Relaxed structures: Pbam Ru5Si3(100) on P63/mmc Ru(0001)

2 cells of Ru5Si3(100) on 12 of Ru(0001), with [001] along [1-210]; the film is strained by +0.8% and −4.3% in the plane and +2.6% along its normal. The learned potential PET-MAD placed the film on the substrate, for up to three pairs of terminations. DFT then relaxed up to 6 Å on each side of the interface, with the rest of the substrate held and the rest of the film rigid, and the same atoms of each slab alone.

The interface (122 Ru and 30 Si atoms), relaxed in r2SCAN+rVV10:
152
Lattice="-4.0487 -7.0126 0 8.0975 -4.6751 0 0 0 38.4" pbc="T T F"
Ru 4.05 -10.131 6.775
Ru 0.001 -7.793 6.775
Ru 2.7 -7.793 6.775
Ru 5.399 -7.793 6.775
Ru -1.349 -5.455 6.775
Ru 1.35 -5.455 6.775
Ru 4.05 -5.455 6.775
Ru 6.749 -5.455 6.775
Ru 0.001 -3.118 6.775
Ru 2.7 -3.118 6.775
Ru 5.399 -3.118 6.775
Ru 1.35 -0.78 6.775
Ru 1.35 -8.571 8.827
Ru 4.049 -8.571 8.827
Ru -2.699 -6.233 8.827
Ru 0 -6.233 8.827
Ru 2.699 -6.233 8.827
Ru 5.399 -6.233 8.827
Ru -1.349 -3.896 8.827
Ru 1.35 -3.896 8.827
Ru 4.049 -3.896 8.827
Ru 6.748 -3.896 8.827
Ru 0 -1.558 8.827
Ru 2.699 -1.558 8.827
Ru 4.048 -10.13 10.978
Ru -0.001 -7.793 10.978
Ru 2.699 -7.793 10.978
Ru 5.398 -7.793 10.978
Ru -1.35 -5.455 10.978
Ru 1.349 -5.455 10.978
Ru 4.048 -5.455 10.978
Ru 6.747 -5.455 10.978
Ru -0.001 -3.118 10.978
Ru 2.699 -3.118 10.978
Ru 5.398 -3.118 10.978
Ru 1.349 -0.78 10.978
Ru 1.333 -8.569 13.143
Ru 4.038 -8.566 13.13
Ru -2.704 -6.224 13.122
Ru -0.008 -6.231 13.13
Ru 2.688 -6.222 13.143
Ru 5.386 -6.229 13.124
Ru -1.362 -3.899 13.122
Ru 1.347 -3.897 13.117
Ru 4.046 -3.896 13.125
Ru 6.736 -3.89 13.124
Ru -0.015 -1.551 13.123
Ru 2.698 -1.558 13.117
Ru 4.05 -10.12 15.245
Ru 2.695 -7.791 15.234
Ru 5.389 -7.8 15.245
Ru 6.758 -5.462 15.241
Ru 0 -3.114 15.19
Ru 2.711 -3.125 15.244
Ru 1.345 -0.783 15.189
Ru -0.006 -7.765 15.275
Ru -1.355 -5.453 15.293
Ru 1.322 -5.465 15.275
Ru 4.05 -5.445 15.285
Ru 5.389 -3.125 15.284
Ru 2.715 -10.856 17.305
Ru 1.389 -8.552 17.324
Ru -2.754 -6.253 17.315
Ru 2.701 -6.28 17.325
Ru 5.36 -6.276 17.305
Ru 1.326 -3.861 17.275
Ru -1.362 -3.842 17.315
Ru 2.655 -1.558 17.274
Ru 4.04 -8.568 17.423
Ru 0.075 -1.604 17.377
Ru -0.024 -6.222 17.532
Ru 4.039 -3.892 17.453
Si -0.195 -8.424 19.29
Ru 6.78 -5.475 19.286
Si 1.796 -4.973 19.29
Ru -2.313 -4.9 19.395
Ru 1.923 -9.819 19.484
Ru 4.064 -6.108 19.484
Ru -2.653 -7.77 19.603
Ru 0.003 -3.171 19.603
Ru 1.558 -7.136 20.116
Ru 3.436 -3.545 20.238
Si -0.473 -5.965 20.329
Si 3.934 -10.774 20.535
Si 5.898 -7.373 20.534
Ru 3.744 -8.395 21.128
Si 1.646 -2.513 21.309
Ru 5.52 -4.745 21.392
Ru -0.706 -7.989 21.801
Ru 1.163 -4.752 21.802
Ru -0.302 -1.385 21.845
Si 1.424 -9.386 21.895
Si 3.441 -5.898 21.895
Ru -2.015 -5.071 21.951
Ru 3.553 -10.594 22.896
Ru 1.765 -7.258 22.893
Ru 5.552 -7.13 22.896
Ru 3.689 -3.697 22.978
Si -2.563 -7.099 23.205
Si -0.535 -3.586 23.205
Si 3.62 -8.329 23.757
Si 5.619 -4.809 23.812
Ru 1.548 -2.458 23.761
Ru -0.393 -6.013 23.88
Si -0.312 -8.385 24.354
Si 1.706 -4.887 24.355
Ru -2.625 -4.705 24.619
Ru -0.601 -1.198 24.619
Ru 1.736 -9.584 24.675
Ru 3.761 -6.078 24.675
Ru -2.31 -7.244 25.546
Ru -0.285 -3.738 25.546
Ru 1.421 -7.044 25.597
Ru 3.445 -3.537 25.597
Si 3.718 -10.717 25.794
Si 5.742 -7.211 25.794
Ru 3.62 -8.333 26.447
Ru 5.644 -4.827 26.447
Si -0.43 -5.994 26.456
Si 1.595 -2.487 26.456
Si 1.525 -9.459 27.081
Si 3.55 -5.953 27.081
Ru -0.508 -8.282 27.266
Ru -2.296 -4.915 27.275
Ru 1.516 -4.776 27.266
Ru -0.272 -1.408 27.275
Ru 3.428 -10.559 28.305
Ru 1.809 -7.283 28.288
Ru 5.452 -7.053 28.305
Ru 3.833 -3.776 28.288
Si -2.564 -7.095 28.42
Si -0.54 -3.589 28.42
Ru -0.429 -5.991 28.927
Ru 1.596 -2.484 28.927
Si 3.662 -8.355 29.131
Si 5.687 -4.848 29.131
Si -0.271 -8.413 29.602
Si 1.753 -4.907 29.602
Ru -2.519 -4.782 29.978
Ru -0.495 -1.275 29.978
Ru 1.673 -9.537 30.211
Ru 3.697 -6.031 30.211
Ru -2.04 -7.398 30.811
Ru -0.016 -3.892 30.811
Si 3.783 -10.758 30.909
Si 5.807 -7.251 30.909
Ru 1.254 -6.955 30.888
Ru 3.278 -3.449 30.888
Ru 3.526 -8.271 31.465
Ru 5.55 -4.765 31.465
Si -0.673 -5.849 31.708
Si 1.351 -2.343 31.708

The strained slab of Pbam Ru5Si3(100) alone (50 Ru and 30 Si atoms), relaxed in r2SCAN+rVV10:
80
Lattice="-4.0487 -7.0126 0 8.0975 -4.6751 0 0 0 25.6" pbc="T T F"
Si -0.171 -8.434 6.569
Ru -2.681 -4.954 6.65
Ru 7.027 -5.685 6.668
Si 1.589 -4.916 6.692
Ru 1.928 -9.718 6.846
Ru 3.806 -6.066 6.844
Ru 1.495 -1.164 6.995
Si -0.715 -6.013 7.438
Ru -0.196 -3.461 7.378
Ru 3.402 -3.539 7.537
Si 5.639 -7.395 7.636
Ru 1.459 -7.096 7.594
Si 3.895 -10.86 7.815
Ru 3.676 -8.404 8.517
Ru 5.581 -4.827 8.56
Si 1.692 -2.628 8.755
Si 1.391 -9.438 9.097
Ru -0.726 -7.953 9.169
Si 3.491 -5.965 9.169
Ru -2.042 -4.965 9.199
Ru -0.243 -1.354 9.182
Ru 1.261 -4.863 9.259
Ru 5.583 -7.101 10.13
Ru 3.544 -10.585 10.173
Ru 1.748 -7.332 10.221
Ru 3.713 -3.73 10.214
Si -2.544 -7.033 10.51
Si -0.507 -3.601 10.47
Si 3.646 -8.318 11.078
Si 5.626 -4.802 11.081
Ru 1.553 -2.454 11.108
Ru -0.401 -6.002 11.193
Si -0.302 -8.392 11.638
Si 1.709 -4.878 11.728
Ru -2.624 -4.708 11.921
Ru -0.6 -1.202 11.921
Ru 1.737 -9.588 11.977
Ru 3.762 -6.081 11.977
Ru -2.309 -7.248 12.848
Ru -0.285 -3.742 12.848
Ru 1.422 -7.047 12.899
Ru 3.446 -3.541 12.899
Si 3.719 -10.721 13.097
Si 5.743 -7.214 13.097
Ru 3.62 -8.337 13.75
Ru 5.645 -4.831 13.75
Si -0.429 -5.997 13.758
Si 1.595 -2.491 13.758
Si 1.526 -9.463 14.383
Si 3.551 -5.956 14.383
Ru -0.507 -8.286 14.569
Ru -2.296 -4.918 14.578
Ru 1.517 -4.779 14.569
Ru -0.271 -1.412 14.578
Ru 3.429 -10.563 15.607
Ru 1.81 -7.286 15.59
Ru 5.453 -7.056 15.607
Ru 3.834 -3.78 15.59
Si -2.564 -7.099 15.722
Si -0.539 -3.593 15.722
Ru -0.428 -5.994 16.23
Ru 1.596 -2.488 16.23
Si 3.663 -8.358 16.433
Si 5.687 -4.852 16.433
Si -0.271 -8.417 16.904
Si 1.754 -4.91 16.904
Ru -2.518 -4.785 17.28
Ru -0.494 -1.279 17.28
Ru 1.674 -9.541 17.513
Ru 3.698 -6.035 17.513
Ru -2.039 -7.401 18.113
Ru -0.015 -3.895 18.113
Si 3.784 -10.761 18.211
Si 5.808 -7.255 18.211
Ru 1.254 -6.959 18.19
Ru 3.279 -3.453 18.19
Ru 3.527 -8.275 18.767
Ru 5.551 -4.769 18.767
Si -0.672 -5.853 19.01
Si 1.352 -2.346 19.01

The interface (122 Ru and 30 Si atoms), relaxed in r2SCAN+rVV10:
152
Lattice="-4.0487 -7.0126 0 8.0975 -4.6751 0 0 0 38.4" pbc="T T F"
Ru 4.05 -10.131 6.974
Ru 0.001 -7.793 6.974
Ru 2.7 -7.793 6.974
Ru 5.399 -7.793 6.974
Ru -1.349 -5.455 6.974
Ru 1.35 -5.455 6.974
Ru 4.05 -5.455 6.974
Ru 6.749 -5.455 6.974
Ru 0.001 -3.118 6.974
Ru 2.7 -3.118 6.974
Ru 5.399 -3.118 6.974
Ru 1.35 -0.78 6.974
Ru 1.35 -8.571 9.027
Ru 4.049 -8.571 9.027
Ru -2.699 -6.233 9.027
Ru 0 -6.233 9.027
Ru 2.699 -6.233 9.027
Ru 5.399 -6.233 9.027
Ru -1.349 -3.896 9.027
Ru 1.35 -3.896 9.027
Ru 4.049 -3.896 9.027
Ru 6.748 -3.896 9.027
Ru 0 -1.558 9.027
Ru 2.699 -1.558 9.027
Ru 4.048 -10.13 11.178
Ru -0.001 -7.793 11.178
Ru 2.699 -7.793 11.178
Ru 5.398 -7.793 11.178
Ru -1.35 -5.455 11.178
Ru 1.349 -5.455 11.178
Ru 4.048 -5.455 11.178
Ru 6.747 -5.455 11.178
Ru -0.001 -3.118 11.178
Ru 2.699 -3.118 11.178
Ru 5.398 -3.118 11.178
Ru 1.349 -0.78 11.178
Ru 1.34 -8.55 13.339
Ru 4.037 -8.55 13.326
Ru -2.717 -6.219 13.307
Ru 0.003 -6.237 13.314
Ru 5.373 -6.236 13.326
Ru -1.374 -3.883 13.317
Ru 1.353 -3.899 13.315
Ru 4.025 -3.9 13.339
Ru 6.731 -3.887 13.309
Ru -0.023 -1.553 13.307
Ru 2.701 -1.561 13.303
Ru 2.688 -6.228 13.351
Ru 4.009 -10.106 15.415
Ru -1.335 -5.446 15.399
Ru 6.706 -5.434 15.415
Ru -0.001 -3.136 15.399
Ru 5.382 -3.109 15.425
Ru 1.379 -0.798 15.371
Ru -0.032 -7.786 15.464
Ru 2.709 -7.789 15.521
Ru 5.398 -7.793 15.482
Ru 1.365 -5.464 15.486
Ru 4.05 -5.466 15.521
Ru 2.677 -3.094 15.464
Ru -2.721 -6.247 17.35
Ru 0 -1.535 17.35
Ru 0.03 -6.238 17.53
Ru -1.317 -3.916 17.537
Ru 1.367 -3.922 17.53
Ru 6.778 -3.914 17.515
Ru 1.291 -8.593 17.558
Ru 4.125 -8.624 17.594
Ru 5.481 -6.275 17.595
Ru 4.037 -3.836 17.558
Ru 2.653 -6.208 17.658
Ru 2.688 -1.553 17.956
Si 2.649 -8.199 19.45
Si 0.161 -0.094 19.398
Ru -1.666 -5.952 19.512
Si 4.375 -5.209 19.45
Ru 0.272 -2.596 19.512
Ru 0.37 -7.431 19.866
Ru 2.57 -3.62 19.866
Ru 5.505 -3.179 19.889
Si -1.728 -3.679 20.02
Ru 4.426 -7.232 20.52
Ru 1.99 -1.151 20.82
Ru 4.089 -9.899 20.882
Si 2.232 -5.965 20.902
Ru 6.566 -5.607 20.879
Ru 0.237 -4.815 21.225
Si 3.949 -2.282 21.425
Ru 2.153 -8.216 21.886
Si -1.918 -5.837 21.948
Ru 4.141 -4.77 21.887
Si 0.04 -2.439 21.947
Si 6.337 -3.663 22.35
Ru -0.14 -7.134 22.675
Ru -1.896 -3.587 22.653
Ru 2.055 -3.325 22.675
Ru 0.385 -0.228 22.805
Si 4.135 -7.066 22.869
Ru 2.108 -5.892 23.468
Ru 3.903 -9.409 23.659
Ru 6.047 -5.697 23.659
Ru 4.394 -2.539 23.716
Si 0.097 -4.737 23.789
Si 2.288 -1.322 23.97
Si 2.15 -8.167 24.509
Ru -1.901 -5.858 24.516
Si 4.094 -4.801 24.51
Ru 0.069 -2.448 24.517
Si -2.024 -3.508 25.156
Si 0 -0.002 25.156
Ru 0.281 -7.162 25.352
Ru 3.997 -6.993 25.408
Ru 2.306 -3.655 25.352
Ru 6.021 -3.487 25.408
Ru 4.33 -9.502 26.33
Ru 6.355 -5.996 26.33
Ru -0.051 -4.652 26.279
Ru 1.973 -1.146 26.279
Si 2.025 -5.843 26.527
Si 4.049 -2.337 26.527
Ru 2.118 -8.241 27.16
Si -1.928 -5.903 27.166
Ru 4.142 -4.735 27.16
Si 0.097 -2.396 27.166
Si 4.205 -7.108 27.837
Si 6.23 -3.602 27.837
Ru -0.07 -6.976 28.012
Ru 1.954 -3.469 28.012
Ru -1.833 -3.618 28.064
Ru 0.192 -0.112 28.064
Ru 2.275 -5.995 28.943
Ru 4.299 -2.489 28.943
Ru 3.939 -9.289 28.986
Ru 5.963 -5.783 28.986
Si 0.166 -4.773 29.085
Si 2.19 -1.266 29.085
Ru -1.934 -5.896 29.738
Ru 0.09 -2.389 29.738
Si 2.106 -8.233 29.902
Si 4.13 -4.726 29.902
Si -3.952 -7.065 30.49
Si -1.928 -3.559 30.49
Ru 0.213 -7.134 30.659
Ru 4.107 -7.05 30.7
Ru 2.237 -3.628 30.659
Ru 6.131 -3.543 30.7
Ru -0.081 -4.631 31.423
Ru 1.943 -1.124 31.423
Ru 4.395 -9.548 31.511
Ru 6.419 -6.041 31.511
Si 2.124 -5.901 31.45
Si 4.148 -2.394 31.45

The strained slab of Pbam Ru5Si3(100) alone (50 Ru and 30 Si atoms), relaxed in r2SCAN+rVV10:
80
Lattice="-4.0487 -7.0126 0 8.0975 -4.6751 0 0 0 25.6" pbc="T T F"
Ru -1.79 -6.058 6.689
Si -1.839 -3.615 6.724
Ru 0.303 -2.439 6.69
Si 2.221 -8.599 6.834
Si 4.509 -4.638 6.834
Ru 3.454 -6.67 7.342
Ru 0.37 -7.157 7.399
Ru 2.334 -3.758 7.398
Si 0.281 -0.166 7.358
Ru 6.393 -3.692 7.812
Ru 4.507 -9.096 8.148
Ru 6.082 -6.371 8.15
Ru -0.122 -4.607 8.194
Si 4.238 -2.448 8.341
Ru 2.185 -1.264 8.473
Si 1.865 -5.753 8.699
Si -1.993 -5.939 9.126
Si 0.096 -2.324 9.127
Ru 2.113 -8.278 9.298
Ru 4.177 -4.704 9.297
Si 4.299 -7.16 9.685
Ru 0.137 -0.085 9.944
Ru -0.025 -6.867 10.007
Ru 1.886 -3.562 10.007
Ru -1.656 -3.724 10.115
Si 6.175 -3.568 10.172
Ru 4.166 -2.405 10.874
Ru 4.038 -9.21 10.99
Ru 2.327 -6.021 11.005
Ru 5.941 -5.912 10.989
Si 2.136 -1.239 11.116
Si 0.254 -4.824 11.28
Ru -1.958 -5.953 11.829
Ru 0.122 -2.35 11.828
Si 2.099 -8.286 11.868
Si 4.171 -4.697 11.867
Si -2.024 -3.508 12.487
Si 0.001 -0.002 12.487
Ru 0.282 -7.162 12.683
Ru 3.997 -6.993 12.739
Ru 2.306 -3.655 12.683
Ru 6.021 -3.487 12.739
Ru -0.051 -4.652 13.609
Ru 1.973 -1.146 13.609
Ru 4.331 -9.502 13.661
Ru 6.355 -5.996 13.661
Si 2.025 -5.843 13.858
Si 4.049 -2.337 13.858
Ru 2.118 -8.241 14.49
Si -1.927 -5.903 14.497
Ru 4.143 -4.735 14.49
Si 0.097 -2.396 14.497
Si 4.206 -7.108 15.168
Si 6.23 -3.602 15.168
Ru -0.07 -6.976 15.343
Ru 1.954 -3.469 15.343
Ru -1.832 -3.618 15.394
Ru 0.192 -0.112 15.394
Ru 3.939 -9.29 16.317
Ru 2.275 -5.995 16.273
Ru 5.964 -5.783 16.317
Ru 4.3 -2.489 16.273
Si 0.166 -4.773 16.416
Si 2.191 -1.266 16.416
Ru -1.934 -5.896 17.069
Ru 0.091 -2.389 17.069
Si 2.106 -8.233 17.233
Si 4.13 -4.726 17.233
Si -3.952 -7.065 17.821
Si -1.928 -3.559 17.821
Ru 0.213 -7.134 17.99
Ru 4.107 -7.05 18.03
Ru 2.237 -3.628 17.99
Ru 6.132 -3.543 18.03
Ru 4.395 -9.548 18.841
Si 0.1 -9.407 18.781
Ru 6.419 -6.041 18.841
Si 2.124 -5.901 18.781
Ru -0.081 -4.631 18.754
Ru 1.944 -1.124 18.754

The interface (122 Ru and 30 Si atoms), relaxed in r2SCAN+rVV10:
152
Lattice="-4.0487 -7.0126 0 8.0975 -4.6751 0 0 0 38.4" pbc="T T F"
Ru 4.05 -10.131 6.886
Ru 0.001 -7.793 6.886
Ru 2.7 -7.793 6.886
Ru 5.399 -7.793 6.886
Ru -1.349 -5.455 6.886
Ru 1.35 -5.455 6.886
Ru 4.05 -5.455 6.886
Ru 6.749 -5.455 6.886
Ru 0.001 -3.118 6.886
Ru 2.7 -3.118 6.886
Ru 5.399 -3.118 6.886
Ru 1.35 -0.78 6.886
Ru 1.35 -8.571 8.938
Ru 4.049 -8.571 8.938
Ru -2.699 -6.233 8.938
Ru 0 -6.233 8.938
Ru 2.699 -6.233 8.938
Ru 5.399 -6.233 8.938
Ru -1.349 -3.896 8.938
Ru 1.35 -3.896 8.938
Ru 4.049 -3.896 8.938
Ru 6.748 -3.896 8.938
Ru 0 -1.558 8.938
Ru 2.699 -1.558 8.938
Ru 4.048 -10.13 11.09
Ru -0.001 -7.793 11.09
Ru 2.699 -7.793 11.09
Ru 5.398 -7.793 11.09
Ru -1.35 -5.455 11.09
Ru 1.349 -5.455 11.09
Ru 4.048 -5.455 11.09
Ru 6.747 -5.455 11.09
Ru -0.001 -3.118 11.09
Ru 2.699 -3.118 11.09
Ru 5.398 -3.118 11.09
Ru 1.349 -0.78 11.09
Ru 2.688 -10.898 13.229
Ru 4.034 -8.569 13.23
Ru -2.711 -6.23 13.236
Ru 0.008 -6.239 13.24
Ru 5.378 -6.226 13.235
Ru -1.356 -3.889 13.224
Ru 1.361 -3.905 13.246
Ru -0.012 -1.562 13.222
Ru 2.706 -1.569 13.24
Ru 1.334 -8.566 13.265
Ru 2.686 -6.229 13.26
Ru 4.035 -3.891 13.261
Ru 5.389 -7.808 15.326
Ru -1.334 -5.452 15.312
Ru 6.756 -5.442 15.315
Ru 0.026 -3.139 15.309
Ru 1.352 -0.803 15.308
Ru 4.028 -10.118 15.367
Ru -0.027 -7.781 15.381
Ru 2.716 -7.782 15.378
Ru 1.349 -5.462 15.431
Ru 4.035 -5.449 15.421
Ru 2.703 -3.123 15.439
Ru 5.391 -3.142 15.382
Ru 5.462 -6.263 17.337
Ru -2.717 -6.228 17.327
Ru -1.353 -3.868 17.346
Ru -0.038 -1.584 17.334
Ru 1.373 -8.587 17.38
Ru 2.761 -10.936 17.53
Ru 2.677 -6.261 17.538
Ru -0.023 -6.226 17.506
Ru 2.673 -1.555 17.507
Ru 4.095 -8.606 17.55
Ru 1.368 -3.915 17.627
Ru 4.057 -3.877 17.562
Si 0.133 -7.898 19.37
Ru 0.708 -0.499 19.436
Ru 4.697 -5.914 19.521
Ru -1.954 -5.073 19.452
Si -0.021 -3.124 19.49
Ru 2.217 -9.144 19.644
Si 2.681 -4.725 19.631
Si 4.51 -8.212 20.134
Si 6.618 -4.595 20.064
Ru 2.365 -2.406 20.141
Ru 0.505 -5.59 20.162
Ru 2.682 -6.989 20.971
Ru 4.653 -3.622 20.952
Ru 6.531 -6.959 21.094
Si -1.64 -6.9 21.09
Ru 4.234 -10.313 21.264
Ru 0.33 -8.053 21.744
Ru -1.429 -4.721 22.004
Ru 2.347 -4.535 22.016
Ru 0.623 -1.187 21.987
Si 4.374 -5.71 22.239
Si 2.351 -9.222 22.294
Si 0.442 -5.772 22.761
Si 2.46 -2.276 22.769
Ru 4.522 -8.045 22.867
Ru 6.476 -4.68 22.867
Si 6.623 -7.017 23.536
Si 4.605 -10.531 23.576
Ru 2.254 -6.894 23.628
Ru 4.344 -3.285 23.623
Ru -1.37 -7.072 23.711
Ru 0.586 -3.528 23.754
Ru 2.629 -9.372 24.645
Ru 4.6 -5.836 24.641
Ru -1.755 -4.527 24.649
Ru 0.27 -1.02 24.649
Si 0.552 -8.184 24.855
Si 2.576 -4.677 24.855
Si 4.509 -8.125 25.506
Ru 0.462 -5.785 25.503
Si 6.533 -4.619 25.506
Ru 2.486 -2.279 25.503
Si -1.653 -6.891 26.161
Si 0.372 -3.385 26.161
Ru 4.368 -10.376 26.413
Ru 2.677 -7.038 26.357
Ru 6.393 -6.87 26.413
Ru 4.702 -3.532 26.357
Ru 0.352 -8.046 27.238
Ru 2.376 -4.54 27.238
Ru -1.394 -4.702 27.312
Ru 0.631 -1.196 27.312
Si 2.418 -9.233 27.397
Si 4.443 -5.727 27.397
Si 0.469 -5.776 28.111
Si 2.493 -2.27 28.111
Ru 4.507 -8.112 28.172
Ru 6.532 -4.606 28.172
Si 4.564 -10.481 28.914
Ru -1.451 -7.008 28.902
Si 6.588 -6.975 28.914
Ru 0.574 -3.502 28.902
Ru 2.256 -6.81 29.059
Ru 4.281 -3.304 29.059
Ru 2.464 -9.27 29.793
Ru 4.489 -5.764 29.793
Ru -1.686 -4.534 29.983
Ru 0.338 -1.028 29.983
Si 4.493 -8.102 30.657
Ru 0.455 -5.775 30.705
Si 6.518 -4.595 30.657
Ru 2.479 -2.269 30.705
Si 0.62 -8.205 30.887
Si 2.644 -4.698 30.887
Si -1.805 -6.799 31.223
Si 0.22 -3.292 31.223
Ru 4.236 -10.291 31.517
Ru 6.26 -6.784 31.517
Ru 2.714 -7.077 31.615
Ru 4.738 -3.571 31.615

The strained slab of Pbam Ru5Si3(100) alone (50 Ru and 30 Si atoms), relaxed in r2SCAN+rVV10:
80
Lattice="-4.0487 -7.0126 0 8.0975 -4.6751 0 0 0 25.6" pbc="T T F"
Ru -1.777 -4.533 6.596
Ru 0.248 -1.026 6.596
Ru 2.755 -9.486 6.815
Ru 4.78 -5.98 6.815
Si 0.683 -8.291 7.147
Si 2.707 -4.785 7.147
Si -1.74 -6.892 7.168
Si 0.284 -3.386 7.168
Si 4.573 -8.198 7.618
Si 6.597 -4.691 7.618
Ru 0.475 -5.834 7.669
Ru 2.499 -2.327 7.669
Ru 2.634 -7.08 8.323
Ru 4.659 -3.574 8.323
Ru 4.598 -10.549 8.436
Ru 6.622 -7.043 8.436
Ru -1.265 -4.827 9.196
Ru 0.759 -1.32 9.196
Si 2.542 -9.363 9.344
Si 4.567 -5.857 9.344
Ru 0.482 -8.177 9.484
Ru 2.507 -4.671 9.484
Ru 4.576 -8.198 10.105
Ru 6.6 -4.692 10.105
Si 0.504 -5.854 10.19
Si 2.528 -2.347 10.19
Si -3.42 -5.929 10.816
Si -1.396 -2.422 10.816
Ru 2.394 -6.942 11
Ru 4.418 -3.436 11
Ru -1.367 -7.112 11.098
Ru 0.657 -3.605 11.098
Ru 2.702 -9.452 11.852
Ru 4.727 -5.946 11.852
Ru -1.682 -4.604 11.95
Ru 0.342 -1.097 11.95
Si 0.624 -8.26 12.156
Si 2.649 -4.754 12.156
Si 4.581 -8.202 12.806
Ru 0.534 -5.862 12.804
Si 6.605 -4.695 12.806
Ru 2.558 -2.355 12.804
Si -1.581 -6.967 13.462
Si 0.444 -3.461 13.462
Ru 4.44 -10.452 13.714
Ru 2.749 -7.115 13.658
Ru 6.465 -6.946 13.714
Ru 4.774 -3.608 13.658
Ru 0.424 -8.123 14.539
Ru 2.449 -4.617 14.539
Ru -1.322 -4.778 14.613
Ru 0.703 -1.272 14.613
Si 2.49 -9.31 14.698
Si 4.515 -5.804 14.698
Si 0.541 -5.852 15.412
Si 2.566 -2.346 15.412
Ru 4.58 -8.189 15.473
Ru 6.604 -4.682 15.473
Si 4.636 -10.558 16.215
Ru -1.378 -7.085 16.203
Si 6.66 -7.052 16.215
Ru 0.646 -3.578 16.203
Ru 2.329 -6.887 16.36
Ru 4.353 -3.381 16.36
Ru 2.537 -9.347 17.094
Ru 4.561 -5.84 17.094
Ru -1.614 -4.611 17.284
Ru 0.411 -1.105 17.284
Si 4.565 -8.178 17.958
Ru 0.527 -5.852 18.006
Si 6.59 -4.672 17.958
Ru 2.552 -2.345 18.006
Si 0.692 -8.281 18.188
Si 2.717 -4.775 18.188
Si -1.733 -6.875 18.524
Si 0.292 -3.369 18.524
Ru 4.308 -10.367 18.818
Ru 6.332 -6.861 18.818
Ru 2.786 -7.154 18.916
Ru 4.81 -3.648 18.916
